Relaxed surfaces of MoAl2Zn (I-4m2)

Miller indices refer to the conventional cell with roughly a = 3.7 Å, c = 8.4 Å. A slab's termination, or an adsorbate's site, needn't be the most stable one. Unless it was free, the lattice is the bulk crystal's, which may come from another functional.

A (112) slab (14 Al, 7 Mo and 7 Zn atoms), relaxed in r2SCAN:
28
Lattice="4.9917 0 0 0 5.218 0 0 0 27.9257" pbc="T T F"
Al 1.472 5.211 7.152
Al 3.905 1.39 7.322
Zn 3.91 3.895 7.268
Mo 1.368 2.599 7.376
Zn 2.487 1.299 9.512
Al 2.483 3.91 9.485
Mo 4.983 5.217 9.491
Al 0.035 2.611 9.559
Al 1.13 1.292 11.745
Zn 1.135 3.907 11.733
Al 3.624 5.213 11.721
Mo 3.628 2.606 11.753
Zn 4.76 1.297 13.963
Al 2.264 2.602 13.963
Al 4.76 3.906 13.963
Mo 2.264 5.21 13.963
Al 3.399 1.292 16.181
Mo 0.901 2.606 16.173
Zn 3.394 3.907 16.193
Al 0.905 5.213 16.205
Zn 2.041 1.299 18.414
Al 4.494 2.611 18.366
Al 2.046 3.91 18.441
Mo 4.537 5.217 18.435
Mo 3.161 2.599 20.55
Al 0.624 1.39 20.604
Zn 0.618 3.895 20.658
Al 3.057 5.211 20.773

A (001) slab (8 Al, 4 Mo and 4 Zn atoms), relaxed in r2SCAN with the first 8 atoms held:
16
Lattice="3.6897 0 0 0 3.6897 0 0 0 29.4748" pbc="T T F"
Zn 1.845 0 11.546
Al 0 1.845 11.546
Mo 0 0 13.673
Al 1.845 1.845 13.673
Al 1.845 0 15.801
Zn 0 1.845 15.801
Al 0 0 17.929
Mo 1.845 1.845 17.929
Al 1.845 0 7.327
Zn 0 1.845 7.308
Mo 1.845 1.845 9.368
Al 0 0 9.47
Zn 1.845 0 20.067
Al 0 1.845 20.117
Mo 0 0 22.119
Al 1.845 1.845 22.369

A (101) slab (20 Al, 10 Mo and 10 Zn atoms), relaxed in r2SCAN with the first 22 atoms held:
40
Lattice="4.9917 0 0 -2.2645 6.8569 0 0 0 31.5064" pbc="T T F"
Al 4.76 0.092 11.522
Al 1.132 3.521 11.522
Mo 2.264 1.085 12.368
Mo -1.364 4.513 12.368
Zn -0.231 2.077 13.214
Zn 1.132 5.506 13.214
Al 2.264 3.07 14.061
Al -1.364 6.499 14.061
Al 3.397 0.634 14.907
Al -0.231 4.063 14.907
Mo 0.901 1.627 15.753
Mo 2.264 5.056 15.753
Zn 3.397 2.62 16.6
Zn -0.231 6.048 16.6
Al 4.529 0.184 17.446
Al 0.901 3.613 17.446
Al 2.033 1.177 18.292
Al 3.397 4.605 18.292
Mo -0.463 2.17 19.139
Mo 0.901 5.598 19.139
Zn 2.033 3.162 19.985
Zn -1.595 6.591 19.985
Al 1.539 5.35 7.436
Al 2.549 2.937 8.172
Al -1.095 6.423 8.173
Mo 3.586 0.533 9.014
Mo -0.014 3.999 9.014
Zn 1.078 1.562 9.756
Zn 2.507 4.955 9.864
Al 3.66 2.512 10.66
Al 0.004 5.958 10.678
Al 3.123 0.752 20.844
Al -0.455 4.145 20.83
Al 2.038 5.147 21.626
Al 0.719 1.695 21.78
Mo 3.22 2.73 22.489
Mo -0.458 6.107 22.48
Zn 4.209 0.282 23.333
Zn 0.669 3.714 23.389
Al 2.98 4.782 24.09

A (110) slab (24 Al, 12 Mo and 12 Zn atoms), relaxed in r2SCAN:
48
Lattice="5.218 0 0 0 8.5113 0 0 0 30.2341" pbc="T T F"
Zn 1.305 6.383 7.419
Al 3.914 6.383 7.512
Al 2.572 0.107 8.458
Al 0.037 4.148 8.458
Mo 2.64 4.355 8.673
Mo 5.187 8.412 8.673
Zn 1.305 2.128 9.718
Al 3.914 2.128 9.763
Al 1.305 6.383 9.976
Zn 3.914 6.383 10.011
Mo 2.595 0.008 11.211
Al 5.205 0.04 11.212
Mo 0.014 4.248 11.211
Al 2.622 4.215 11.212
Al 1.305 2.128 12.457
Zn 3.914 2.128 12.466
Zn 1.305 6.383 12.531
Al 3.914 6.383 12.547
Al 2.605 0.015 13.804
Mo 5.214 0.002 13.822
Al 0.004 4.241 13.804
Mo 2.613 4.253 13.822
Zn 1.305 2.128 15.092
Al 3.914 2.128 15.105
Al 1.305 6.383 15.129
Zn 3.914 6.383 15.142
Mo 0.004 4.258 16.412
Al 2.613 4.271 16.43
Mo 2.605 8.509 16.412
Al 5.214 8.496 16.43
Al 1.305 2.128 17.687
Zn 3.914 2.128 17.703
Zn 1.305 6.383 17.768
Al 3.914 6.383 17.777
Al 0.013 4.296 19.022
Mo 2.623 4.263 19.023
Al 2.596 8.471 19.022
Mo 5.204 8.504 19.023
Zn 1.305 2.128 20.223
Al 3.914 2.128 20.258
Al 1.305 6.383 20.471
Zn 3.914 6.383 20.516
Mo 2.578 0.1 21.561
Mo 0.031 4.156 21.561
Al 2.646 4.363 21.776
Al 5.181 8.404 21.776
Al 1.305 2.128 22.722
Zn 3.914 2.128 22.815
